Relaxed crystal structures

Ti2BS (P63/mmc), relaxed in PBEsol:
{"group": "P6_3/mmc", "cell": {"a": 3.247, "c": 11.271}, "sites": [["Ti", "4f", "1/3", "2/3", 0.1062], ["S", "2d", "1/3", "2/3", 0.75], ["B", "2a", 0, 0, 0]]}

Ti5B4S3 (P-6m2), relaxed in PBEsol:
{"group": "P-6m2", "cell": {"a": 3.109, "c": 16.034}, "sites": [["Ti", "1a", 0, 0, 0], ["Ti", "2g", 0, 0, 0.2049], ["Ti", "2g", 0, 0, 0.3963], ["S", "2h", "1/3", "2/3", 0.1008], ["S", "1d", "1/3", "2/3", 0.5], ["B", "2h", "1/3", "2/3", 0.3006], ["B", "2i", "2/3", "1/3", 0.3005]]}
